Relaxed surfaces of YB2C2 (P4/mbm)

Miller indices refer to the conventional cell with roughly a = 5.3 Å, c = 3.5 Å. A slab's termination, or an adsorbate's site, needn't be the most stable one. Unless it was free, the lattice is the bulk crystal's, which may come from another functional.

A (001) slab (24 B, 24 C and 12 Y atoms), relaxed in r2SCAN:
60
Lattice="7.5456 0 0 0 7.5456 0 0 0 26.0404" pbc="T T F"
Y 0 0 7.804
Y 3.773 0 7.804
B 1.886 2.908 9.336
B 5.659 4.638 9.336
C 0.661 1.853 9.421
C 3.112 1.853 9.421
B 4.63 1.931 9.438
B 6.688 1.931 9.438
B 0.857 5.614 9.438
B 2.915 5.614 9.438
C 4.434 5.693 9.421
C 6.884 5.693 9.421
C 5.659 0.695 9.487
B 1.886 0.835 9.477
C 5.659 3.143 9.492
C 1.886 4.403 9.492
B 5.659 6.71 9.477
C 1.886 6.85 9.487
Y 0 3.773 11.112
Y 3.773 3.773 11.112
Y 0 0 11.242
Y 3.773 0 11.242
C 5.659 0.666 13.033
B 1.886 0.85 13.048
C 0.666 1.886 13.02
C 3.107 1.886 13.02
B 4.627 1.886 13.02
B 6.691 1.886 13.02
B 1.886 2.922 12.992
C 5.659 3.107 13.008
C 1.886 4.438 13.008
B 5.659 4.623 12.992
B 0.854 5.659 13.02
B 2.918 5.659 13.02
C 4.439 5.659 13.02
C 6.88 5.659 13.02
B 5.659 6.695 13.048
C 1.886 6.88 13.033
Y 0 3.773 14.799
Y 3.773 3.773 14.799
Y 0 0 14.928
Y 3.773 0 14.928
C 5.659 0.63 16.548
C 1.886 6.915 16.548
B 4.63 1.842 16.603
B 6.688 1.842 16.603
C 0.661 1.92 16.62
C 3.112 1.92 16.62
B 1.886 2.937 16.563
C 5.659 3.077 16.553
C 1.886 4.468 16.553
B 5.659 4.608 16.563
C 4.434 5.625 16.62
C 6.884 5.625 16.62
B 0.857 5.704 16.603
B 2.915 5.704 16.603
B 1.886 0.865 16.705
B 5.659 6.681 16.705
Y 0 3.773 18.237
Y 3.773 3.773 18.237

A (001) slab (12 B, 12 C and 6 Y atoms), relaxed in r2SCAN with the first 10 atoms held:
30
Lattice="5.3355 0 0 0 5.3355 0 0 0 24.2503" pbc="T T F"
Y 0 0 11.23
Y 2.668 2.668 11.23
B 3.396 0.728 13.02
C 1.803 0.864 13.02
C 4.471 1.803 13.02
B 0.728 1.94 13.02
B 4.607 3.396 13.02
C 0.864 3.532 13.02
C 3.532 4.471 13.02
B 1.94 4.607 13.02
Y 0 0 7.647
Y 2.668 2.668 7.647
B 3.391 0.723 9.377
C 1.798 0.87 9.383
C 4.466 1.798 9.383
B 0.723 1.945 9.377
B 4.612 3.391 9.377
C 0.87 3.537 9.383
C 3.537 4.466 9.383
B 1.945 4.612 9.377
Y 0 0 15.046
Y 2.668 2.668 15.046
C 1.812 0.856 16.514
C 4.48 1.812 16.514
C 0.856 3.524 16.514
C 3.524 4.48 16.514
B 3.399 0.731 16.64
B 0.731 1.937 16.64
B 4.604 3.399 16.64
B 1.937 4.604 16.64

A (102) slab (28 B, 28 C and 14 Y atoms), relaxed in r2SCAN with the first 27 atoms held:
70
Lattice="5.3355 0 0 0 11.2556 0 0 0 26.9481" pbc="T T F"
C 3.532 5.947 11.319
B 1.94 6.076 11.276
C 0.864 5.057 11.618
B 4.607 4.928 11.661
Y 2.668 9.865 11.893
B 0.728 3.547 12.124
C 4.471 3.418 12.168
B 3.396 2.398 12.51
C 1.803 2.528 12.466
Y 0 7.336 12.741
C 3.532 0.889 13.016
B 1.94 1.018 12.973
C 0.864 11.254 13.315
B 4.607 11.125 13.358
Y 2.668 4.807 13.59
B 0.728 9.744 13.821
C 4.471 9.615 13.865
B 3.396 8.596 14.207
C 1.803 8.725 14.163
Y 0 2.277 14.438
C 3.532 7.086 14.713
B 1.94 7.215 14.67
C 0.864 6.196 15.012
B 4.607 6.066 15.055
Y 2.668 11.004 15.287
B 0.728 4.686 15.519
C 4.471 4.556 15.562
Y 0.051 0.027 7.798
B 2.118 4.627 7.923
C 3.51 4.864 8.099
B 4.619 3.818 8.227
C 0.862 4.003 8.32
Y 2.687 8.72 8.555
C 4.504 2.274 8.737
B 0.738 2.426 8.728
B 3.398 1.265 9.011
C 1.801 1.376 9.024
Y 5.25 6.083 9.343
C 3.555 10.995 9.544
B 1.958 11.128 9.528
C 0.883 10.108 9.915
B 4.619 9.984 9.96
Y 2.678 3.589 10.167
C 4.462 8.469 10.442
B 0.72 8.589 10.39
C 1.799 7.572 10.722
B 3.392 7.449 10.8
Y 0.01 1.145 11.062
C 1.8 3.652 15.827
B 3.394 3.549 15.908
Y 5.316 8.516 16.266
C 3.542 2.042 16.431
B 1.946 2.154 16.353
B 4.621 1.031 16.818
C 0.885 1.149 16.795
Y 2.641 6.043 17.034
C 4.449 10.781 17.312
B 0.714 10.884 17.325
B 3.402 9.718 17.639
C 1.814 9.876 17.608
Y 0.082 3.539 17.811
C 3.511 8.181 18.048
B 1.929 8.333 18.147
C 0.841 7.289 18.354
Y 2.686 0.861 18.511
B 4.603 7.208 18.472
C 4.476 5.609 18.86
B 0.72 5.796 18.923
C 1.83 4.731 19.078
B 3.22 4.976 19.257

A (112) slab (28 B, 28 C and 14 Y atoms), relaxed in r2SCAN:
70
Lattice="7.5456 0 0 0 8.3518 0 0 0 26.6208" pbc="T T F"
Y 7.525 5.087 7.892
C 1.884 0.296 8.322
B 5.662 8.323 8.404
C 4.407 7.443 8.533
C 6.897 7.357 8.452
B 0.889 7.461 8.495
B 2.88 7.455 8.467
B 5.605 6.467 8.839
C 1.876 6.255 8.912
Y 3.753 1.437 9.198
Y 0.043 1.442 9.256
B 1.934 4.895 9.566
C 5.679 5.124 9.564
C 0.684 3.978 10.031
B 4.639 3.988 10.044
C 3.13 3.972 10.077
B 6.695 3.999 10.086
B 1.907 3.074 10.54
C 5.662 2.925 10.646
Y 3.772 6.427 10.789
Y 7.54 6.478 10.916
B 5.658 1.527 11.232
C 1.883 1.72 11.221
B 0.854 0.606 11.715
B 2.916 0.603 11.701
C 4.433 0.599 11.682
C 6.877 0.591 11.687
B 5.648 8.012 12.118
C 1.886 7.843 12.213
Y 3.773 3.069 12.497
Y 7.54 3.072 12.511
C 5.649 6.641 12.776
B 1.889 6.47 12.861
C 0.66 5.541 13.31
C 3.104 5.541 13.31
B 4.62 5.541 13.31
B 6.681 5.541 13.31
C 5.649 4.441 13.845
B 1.889 4.612 13.76
Y 3.773 8.013 14.123
Y 7.54 8.01 14.11
C 1.886 3.239 14.408
B 5.648 3.07 14.503
B 0.854 2.124 14.906
B 2.916 2.128 14.92
C 4.433 2.131 14.939
C 6.877 2.139 14.934
C 1.883 1.01 15.4
B 5.658 1.203 15.389
Y 7.54 4.604 15.704
Y 3.772 4.655 15.832
C 5.662 8.157 15.975
B 1.907 8.008 16.081
C 3.13 7.11 16.544
B 6.695 7.083 16.535
C 0.684 7.104 16.59
B 4.639 7.093 16.577
C 5.679 5.958 17.056
B 1.934 6.187 17.055
Y 0.043 1.289 17.365
Y 3.753 1.293 17.422
C 1.876 4.827 17.709
B 5.605 4.615 17.782
B 0.889 3.621 18.126
C 4.407 3.639 18.088
B 5.662 2.759 18.217
B 2.88 3.627 18.154
C 6.897 3.725 18.169
C 1.884 2.435 18.298
Y 7.525 5.995 18.729

A (101) slab (16 B, 16 C and 8 Y atoms), relaxed in r2SCAN with the first 15 atoms held:
40
Lattice="5.3355 0 0 0 6.4254 0 0 0 26.7858" pbc="T T F"
C 1.803 3.71 11.628
B 3.396 3.597 11.704
Y 2.668 6.205 12.109
B 1.94 2.388 12.515
C 3.532 2.274 12.591
C 0.864 1.495 13.114
B 4.607 1.382 13.19
Y 0 3.99 13.596
B 0.728 0.172 14.002
C 4.471 0.059 14.077
C 1.803 5.705 14.601
B 3.396 5.592 14.676
Y 2.668 1.774 15.082
B 1.94 4.382 15.488
C 3.532 4.269 15.564
Y 0.048 0.135 7.807
C 4.516 2.454 8.183
B 0.63 2.612 8.186
B 3.378 1.576 8.637
C 1.783 1.716 8.608
Y 2.712 4.073 9.161
B 1.941 0.378 9.513
C 3.523 0.236 9.553
C 0.855 5.935 10.136
B 4.597 5.82 10.229
Y 5.327 1.982 10.652
B 0.726 4.604 11.027
C 4.473 4.499 11.122
C 0.868 3.468 16.076
B 4.602 3.363 16.164
Y 0.018 6.062 16.574
B 0.732 2.164 17.019
C 4.474 2.056 17.052
C 1.842 1.299 17.592
B 3.411 1.169 17.666
Y 2.567 3.856 18.019
C 3.536 6.167 18.464
B 1.959 6.382 18.487
C 0.854 5.413 18.88
B 4.81 5.704 19.004
